Relaxed structures from a DFT study of Al on Zn's site next to Li on Zn's site in InGaZnO4 (P2/m)

They can include metastable forms and reference structures, such as a clean host or a free molecule. Learned potentials proposed many of the starting structures, and made any amorphous part.

A periodic cell (AlGa24In24LiO96Zn22, charge +1, net moment 1 μB), relaxed in HSEsol:
168
Lattice="-9.4319 3.2695 -8.5301 -1.9852 -9.8084 8.5301 -7.6937 6.5389 8.5301" pbc="T T T"
O -11.374 4.884 -5.402
O -8.537 3.267 -5.27
In -10.424 0.003 -4.273
In -7.562 1.631 -4.293
In -10.428 3.263 -4.298
O -6.602 0.022 -3.255
O -12.3 3.271 -3.257
O -9.483 1.646 -3.154
O -9.498 -1.629 -3.138
Zn -12.351 0.001 -1.296
Zn -6.639 0.006 -1.284
Zn -12.317 3.241 -1.302
Zn -6.655 3.279 -1.307
Ga -9.513 4.933 -1.301
Li -12.303 6.621 -1.34
Ga -9.491 -1.631 -1.205
Ga -9.478 1.644 -1.226
Ga -3.776 1.638 -1.227
O -13.374 4.947 -1.158
Ga -15.165 8.166 -1.202
O -10.39 -3.272 -1.018
O -10.389 0.015 -1.016
O -4.676 0 -1.044
O -10.367 3.305 -0.979
O -7.652 -1.633 -0.921
O -13.363 1.646 -0.904
O -7.651 1.642 -0.903
O -15.011 4.924 0.825
O -9.473 -4.91 0.916
O -9.473 -1.631 0.916
O -3.766 -1.642 0.908
O -3.773 1.637 0.902
O -9.48 1.651 0.922
O -15.174 8.156 0.933
O -12.453 -3.267 1.029
O -6.728 -3.272 1.011
O -12.45 0.014 1.029
O -6.732 -0.002 1.03
O -1.023 -0.005 1.025
O -12.457 3.33 0.956
O -6.752 3.28 1.037
O -9.532 5.005 1.095
O -12.294 6.48 1.064
Ga -7.637 -4.91 1.219
Ga -13.358 -1.631 1.203
Ga -7.637 -1.639 1.22
Ga -1.925 -1.639 1.212
Ga -7.642 1.635 1.219
Ga -13.352 1.651 1.216
Zn -10.481 -6.548 1.285
Zn -10.489 -3.273 1.282
Zn -4.773 -3.271 1.323
Zn -10.485 0.006 1.294
Zn -4.768 -0.001 1.306
Zn -10.482 3.276 1.306
Zn -16.175 6.526 1.288
Ga -13.271 4.923 1.434
O -13.368 -1.624 3.135
O -1.94 -1.64 3.147
O -13.338 1.673 3.143
O -10.538 6.535 3.12
O -13.333 8.141 3.119
O -7.643 -4.893 3.153
O -7.644 -1.651 3.153
O -7.652 1.625 3.15
O -7.627 4.911 3.157
O -10.531 -3.274 3.255
O -4.823 -3.266 3.285
O -10.526 -0.008 3.267
O -4.808 0.004 3.276
O -16.208 3.303 3.251
O -10.558 3.251 3.274
O -4.819 3.271 3.27
O -13.339 4.9 3.26
O -16.218 6.51 3.259
In -6.702 -6.539 4.243
In -9.554 -4.903 4.241
In -12.442 -3.276 4.207
In -9.559 -1.648 4.248
In -12.42 -0.002 4.23
In -6.709 -0.01 4.245
In -6.705 3.271 4.25
In -9.556 4.901 4.207
In -3.847 -4.901 4.282
In -6.707 -3.272 4.297
In -15.258 -1.654 4.312
In -3.85 -1.633 4.272
In -15.261 1.636 4.258
In -9.556 1.621 4.27
In -3.838 1.646 4.264
In -15.278 4.907 4.346
In -12.391 6.56 4.301
In -12.397 3.249 4.369
O -8.595 3.269 5.243
O -8.589 -6.538 5.251
O -2.874 -6.546 5.252
O -14.28 -3.292 5.278
O -8.612 -3.274 5.288
O -2.875 -3.261 5.269
O -14.278 0.005 5.269
O -8.593 -0.024 5.271
O -14.307 3.255 5.291
O -5.733 -8.175 5.357
O -11.484 -4.885 5.356
O -5.765 -4.909 5.384
O -11.49 -1.666 5.36
O -5.765 -1.621 5.394
O -17.168 1.646 5.378
O -11.466 1.589 5.402
O -5.783 1.627 5.366
O -11.433 4.928 5.373
Zn -2.918 -6.541 7.216
Ga -11.502 -1.664 7.235
Zn -14.341 -0.039 7.237
Zn -8.658 -0.018 7.238
Zn -8.646 3.274 7.209
Zn -8.625 6.536 7.203
Ga -5.773 -4.904 7.314
Zn -8.652 -3.271 7.261
Ga -5.773 -1.634 7.319
Ga -17.174 1.63 7.313
Ga -11.47 1.614 7.336
Ga -5.839 1.645 7.263
Zn -14.336 3.256 7.267
Ga -11.461 4.906 7.317
O -6.68 -6.543 7.491
O -6.684 -3.264 7.498
O -18.083 -0.008 7.493
O -6.692 0.008 7.546
O -12.361 3.263 7.468
O -6.692 3.272 7.525
O -3.925 -8.178 7.611
O -3.931 -4.902 7.613
O -12.362 -0.046 7.567
O -15.34 1.611 7.624
O -9.632 1.632 7.62
O -9.629 4.906 7.622
O -9.7 -4.911 7.666
O -12.341 -3.271 7.709
O -15.33 -1.663 7.674
O -9.704 -1.635 7.676
O -5.763 -4.903 9.427
O -5.754 -1.632 9.449
O -11.459 1.631 9.443
O -8.719 -3.271 9.546
O -11.518 -1.75 9.63
O -14.417 0 9.581
O -8.723 -0.006 9.566
O -8.707 3.261 9.567
Ga -3.919 -8.18 9.726
Ga -15.306 -1.652 9.693
Zn -6.768 -6.538 9.832
Ga -9.638 -4.894 9.76
Al -12.449 -3.279 9.77
Ga -9.636 -1.645 9.765
Zn -12.467 -0.008 9.827
Zn -6.738 0.021 9.813
Ga -9.622 1.636 9.759
Zn -6.76 -3.273 9.854
O -9.6 -1.638 11.687
O -9.631 1.638 11.685
O -6.791 -3.28 11.818
O -12.505 0.015 11.796
In -11.531 -1.631 12.74
In -8.676 -3.272 12.824
In -8.679 0.005 12.787
O -10.607 -3.271 13.754
O -7.743 -4.916 13.929

A periodic cell (AlGa24In24LiO96Zn22), relaxed in HSEsol:
168
Lattice="-9.4319 3.2695 -8.5301 -1.9852 -9.8084 8.5301 -7.6937 6.5389 8.5301" pbc="T T T"
O -11.375 4.885 -5.397
O -8.542 3.277 -5.266
In -10.425 0.006 -4.25
In -7.564 1.64 -4.281
In -10.431 3.267 -4.287
O -6.589 0.004 -3.295
O -12.293 3.266 -3.245
O -9.475 -1.63 -3.149
O -9.484 1.658 -3.142
Zn -12.351 0.011 -1.288
Zn -6.636 0.001 -1.326
Zn -12.358 3.313 -1.278
Zn -6.655 3.276 -1.295
Ga -9.515 4.933 -1.292
Li -12.362 6.539 -1.339
Ga -9.478 -1.627 -1.221
Ga -3.78 1.627 -1.248
Ga -9.478 1.652 -1.215
Ga -15.165 8.161 -1.194
O -10.387 -3.266 -1.02
O -10.383 0.013 -1.022
O -4.681 -0.005 -1.048
O -10.37 3.309 -0.972
O -7.643 -1.63 -0.915
O -13.362 1.649 -0.91
O -7.644 1.631 -0.915
O -13.353 4.933 -0.856
O -9.468 -4.906 0.914
O -9.467 -1.629 0.917
O -3.772 -1.631 0.914
O -9.465 1.646 0.92
O -3.776 1.636 0.899
O -15.178 4.914 0.95
O -15.173 8.162 0.941
O -12.452 -3.274 1.024
O -6.728 -3.265 1.023
O -12.441 0.001 1.018
O -6.726 0.001 1.039
O -1.028 -0.006 1.02
O -12.428 3.259 1.035
O -6.749 3.276 1.031
O -9.529 5.01 1.093
O -12.276 6.542 1.112
Ga -7.632 -4.9 1.22
Ga -13.356 -1.634 1.205
Ga -7.632 -1.632 1.223
Ga -1.94 -1.635 1.218
Ga -13.349 1.637 1.217
Ga -7.632 1.63 1.236
Ga -13.316 4.92 1.16
Zn -10.48 -6.548 1.289
Zn -10.485 -3.268 1.28
Zn -4.772 -3.263 1.312
Zn -10.48 0.007 1.297
Zn -4.769 0.003 1.321
Zn -10.48 3.273 1.3
Zn -16.2 6.541 1.303
O -13.359 -1.617 3.131
O -13.354 1.635 3.149
O -13.341 4.907 3.117
O -10.503 6.538 3.119
O -13.345 8.18 3.121
O -7.643 -4.891 3.155
O -7.639 -1.639 3.16
O -1.941 -1.639 3.153
O -7.642 1.628 3.167
O -7.62 4.899 3.166
O -10.528 -3.268 3.253
O -4.817 -3.263 3.281
O -10.521 -0.003 3.27
O -4.805 0.013 3.292
O -10.519 3.248 3.271
O -16.233 3.263 3.27
O -4.82 3.265 3.285
O -16.245 6.548 3.275
In -9.555 -4.899 4.245
In -12.44 -3.271 4.209
In -9.553 -1.642 4.25
In -12.416 0.001 4.244
In -15.255 4.908 4.238
In -9.549 4.899 4.221
In -12.402 6.54 4.196
In -6.703 -6.541 4.255
In -3.846 -4.899 4.275
In -6.704 -3.268 4.288
In -15.252 -1.655 4.317
In -3.847 -1.628 4.282
In -6.697 0 4.281
In -15.261 1.631 4.276
In -9.553 1.625 4.287
In -3.835 1.65 4.318
In -12.409 3.271 4.252
In -6.694 3.262 4.293
O -5.745 -8.198 5.337
O -8.593 -6.529 5.261
O -2.879 -6.545 5.257
O -14.263 -3.271 5.271
O -8.608 -3.272 5.286
O -2.878 -3.267 5.274
O -14.278 0.004 5.281
O -8.594 -0.022 5.281
O -14.29 3.279 5.253
O -8.59 3.271 5.262
O -11.453 4.926 5.335
O -11.479 -4.879 5.361
O -5.763 -4.908 5.381
O -11.481 -1.661 5.362
O -5.764 -1.634 5.394
O -17.174 1.635 5.39
O -11.477 1.617 5.385
O -5.758 1.626 5.406
Zn -2.92 -6.541 7.223
Ga -11.5 -1.664 7.239
Zn -14.341 -0.04 7.248
Zn -14.331 3.269 7.225
Zn -8.623 3.268 7.233
Zn -8.626 6.532 7.212
Ga -5.773 -4.908 7.312
Zn -8.651 -3.272 7.261
Ga -5.769 -1.634 7.326
Zn -8.636 -0.013 7.253
Ga -17.173 1.63 7.32
Ga -11.47 1.624 7.314
Ga -5.739 1.641 7.339
Ga -11.468 4.907 7.278
O -6.676 -6.55 7.476
O -6.684 -3.271 7.5
O -18.084 -0.007 7.506
O -6.674 0.003 7.533
O -12.365 3.27 7.482
O -6.669 3.268 7.518
O -3.932 -8.179 7.603
O -3.933 -4.903 7.613
O -12.355 -0.038 7.556
O -15.334 1.63 7.613
O -9.637 1.63 7.615
O -9.642 4.903 7.605
O -9.697 -4.91 7.669
O -12.338 -3.271 7.71
O -15.332 -1.66 7.672
O -9.698 -1.638 7.673
O -5.764 -4.915 9.43
O -11.462 1.634 9.445
O -5.755 -1.647 9.453
O -8.719 -3.274 9.558
O -11.516 -1.741 9.621
O -14.414 0.015 9.567
O -8.741 -0.01 9.564
O -8.729 3.27 9.555
Ga -3.927 -8.182 9.734
Ga -15.299 -1.646 9.691
Ga -9.639 -4.898 9.771
Al -12.451 -3.27 9.767
Ga -9.64 -1.648 9.769
Zn -12.466 -0.002 9.827
Zn -6.76 0.002 9.829
Ga -9.627 1.637 9.76
Zn -6.766 -6.547 9.853
Zn -6.758 -3.28 9.859
O -9.604 -1.639 11.693
O -9.628 1.638 11.688
O -6.789 -3.286 11.823
O -12.505 0.014 11.797
In -8.675 -3.276 12.821
In -11.534 -1.634 12.75
In -8.68 0.004 12.805
O -10.6 -3.272 13.763
O -7.739 -4.907 13.934
